Relaxed structures: Al0.4375Ga0.5625P/GaAs0.4375P0.5625 on AlAs0.125P0.875(001)

Each layer is strained to the substrate's lattice, and an alloy is one quasirandom cell.

Bulk Al0.4375Ga0.5625P, strained in its (001) plane (7 Al, 9 Ga and 16 P atoms), relaxed in r2SCAN+rVV10:
32
Lattice="7.7626 0 0 0 7.7626 0 0 0 10.8236" pbc="T T T"
Al -0.001 3.883 0.678
Ga 3.884 3.883 0.681
Al -0.001 7.76 0.677
Ga 3.884 7.761 0.68
P 5.822 -0.001 2.033
P 1.942 3.883 2.03
P 5.821 3.882 2.032
P 1.941 7.761 2.032
Al 1.943 1.942 3.384
Ga 5.818 1.942 3.384
Ga 1.943 5.82 3.384
Ga 5.819 5.82 3.384
P 3.882 1.941 4.736
P 7.761 1.941 4.734
P 3.882 5.822 4.735
P 7.762 5.822 4.733
Ga 3.883 3.883 6.085
Ga 7.761 3.884 6.085
Ga 3.884 7.761 6.085
Al 7.761 7.762 6.087
P 1.943 0 7.439
P 1.942 3.882 7.439
P 5.82 3.882 7.441
P 5.82 7.761 7.441
Al 1.943 1.941 8.793
Al 5.82 1.94 8.795
Al 1.941 5.822 8.791
Ga 5.818 5.821 8.792
P 0 1.941 10.148
P 3.881 1.942 10.149
P 3.882 5.821 10.147
P 7.761 5.822 10.146

Bulk GaAs0.4375P0.5625, strained in its (001) plane (7 As, 16 Ga and 9 P atoms), relaxed in r2SCAN+rVV10:
32
Lattice="7.7626 0 0 0 7.7626 0 0 0 11.1209" pbc="T T T"
Ga 3.892 3.931 0.734
Ga 3.931 7.714 0.693
Ga 7.712 7.761 0.742
Ga 7.755 3.884 0.782
P 1.957 3.898 2.11
P 5.808 3.896 2.11
As 1.956 7.749 2.106
P 5.806 7.748 2.109
Ga 5.774 1.942 3.43
Ga 1.991 1.983 3.485
Ga 1.942 5.782 3.532
Ga 5.819 5.82 3.477
P 3.904 1.947 4.853
As 7.743 1.946 4.854
P 3.902 5.816 4.853
P 7.741 5.815 4.853
Ga 3.932 3.883 6.205
Ga 7.719 7.712 6.245
Ga 3.924 7.761 6.198
Ga 7.712 3.93 6.254
As 1.956 3.897 7.622
P 5.806 3.896 7.62
As 1.955 7.746 7.623
P 5.806 7.747 7.621
Ga 5.819 1.947 8.949
Ga 1.942 1.941 9.038
Ga 5.773 5.814 8.997
Ga 1.991 5.821 9.086
As 3.906 1.95 10.438
As 7.737 1.95 10.438
P 3.907 5.813 10.438
As 7.739 5.813 10.437

A superlattice of the two layers (10 Al, 9 As, 38 Ga and 39 P atoms), relaxed in r2SCAN:
96
Lattice="7.7626 0 0 0 7.7626 0 0 0 32.9164" pbc="T T T"
Ga 3.881 7.759 0.645
Ga 3.894 3.886 0.659
Al 7.757 3.921 0.685
Al 0.003 7.722 0.671
P 1.951 3.887 2.016
P 5.817 3.888 2.031
P 1.948 7.757 2.016
P 5.816 7.756 2.013
Al 1.943 1.942 3.368
Ga 5.817 1.939 3.372
Ga 1.954 5.82 3.379
Ga 5.809 5.824 3.383
P -0.001 1.939 4.724
P 3.88 1.94 4.728
P 0.001 5.824 4.724
P 3.881 5.823 4.742
Al -0.001 0 6.083
Ga 3.884 0.002 6.088
Ga 3.884 3.88 6.086
Ga 7.761 3.884 6.079
P 1.941 0.001 7.44
P 5.823 0 7.442
P 1.941 3.88 7.441
P 5.822 3.88 7.442
Al 1.942 1.94 8.796
Al 5.821 1.939 8.801
Al 1.94 5.823 8.792
Ga 5.817 5.821 8.796
P 0.001 1.939 10.152
P 3.88 1.941 10.155
P 3.879 5.823 10.153
P 7.762 5.824 10.152
Al 0.003 3.882 11.503
Ga 3.881 3.884 11.511
Ga 3.885 7.76 11.517
Al 7.762 7.762 11.511
P 1.939 0.001 12.87
P 5.825 0.002 12.873
P 1.939 3.881 12.867
P 5.825 3.88 12.852
Al 1.944 1.941 14.228
Ga 5.817 1.953 14.223
Ga 1.936 5.821 14.222
Ga 5.826 5.81 14.212
P 3.885 1.95 15.581
P 7.758 1.951 15.577
P 3.886 5.812 15.56
P 7.757 5.813 15.578
Ga 7.723 0.002 16.912
Ga 3.881 3.895 16.939
Ga 3.921 7.75 16.899
Ga 0.001 3.881 16.953
P 1.948 3.89 18.313
P 5.816 3.89 18.292
As 1.947 7.756 18.31
P 5.816 7.753 18.29
Ga 5.785 1.941 19.625
Ga 1.983 1.983 19.694
Ga 1.94 5.782 19.726
Ga 5.82 5.82 19.66
P 3.909 1.947 21.047
P 3.904 5.816 21.045
P 7.738 5.815 21.049
As 7.741 1.945 21.066
Ga 3.932 3.884 22.404
Ga 3.924 7.76 22.397
Ga 7.71 3.934 22.458
Ga 7.717 7.708 22.45
As 1.955 3.898 23.828
P 5.804 3.897 23.825
As 1.956 7.745 23.83
P 5.805 7.746 23.826
Ga 1.94 1.94 25.25
Ga 5.817 1.948 25.156
Ga 5.774 5.814 25.206
Ga 1.993 5.821 25.3
As 3.907 1.948 26.651
As 7.732 1.95 26.653
P 3.911 5.813 26.651
As 7.737 5.814 26.652
Ga 3.937 7.712 28.032
Ga 3.897 3.931 28.07
Ga 7.749 3.884 28.122
Ga 7.705 7.762 28.085
P 1.959 3.898 29.44
As 1.958 7.749 29.438
P 5.804 3.896 29.463
P 5.802 7.747 29.464
Ga 5.767 1.943 30.791
Ga 1.998 1.985 30.814
Ga 5.816 5.819 30.841
Ga 1.944 5.781 30.865
P 3.888 1.95 32.212
As 7.758 1.947 32.192
P 3.887 5.815 32.211
P 7.755 5.814 32.206
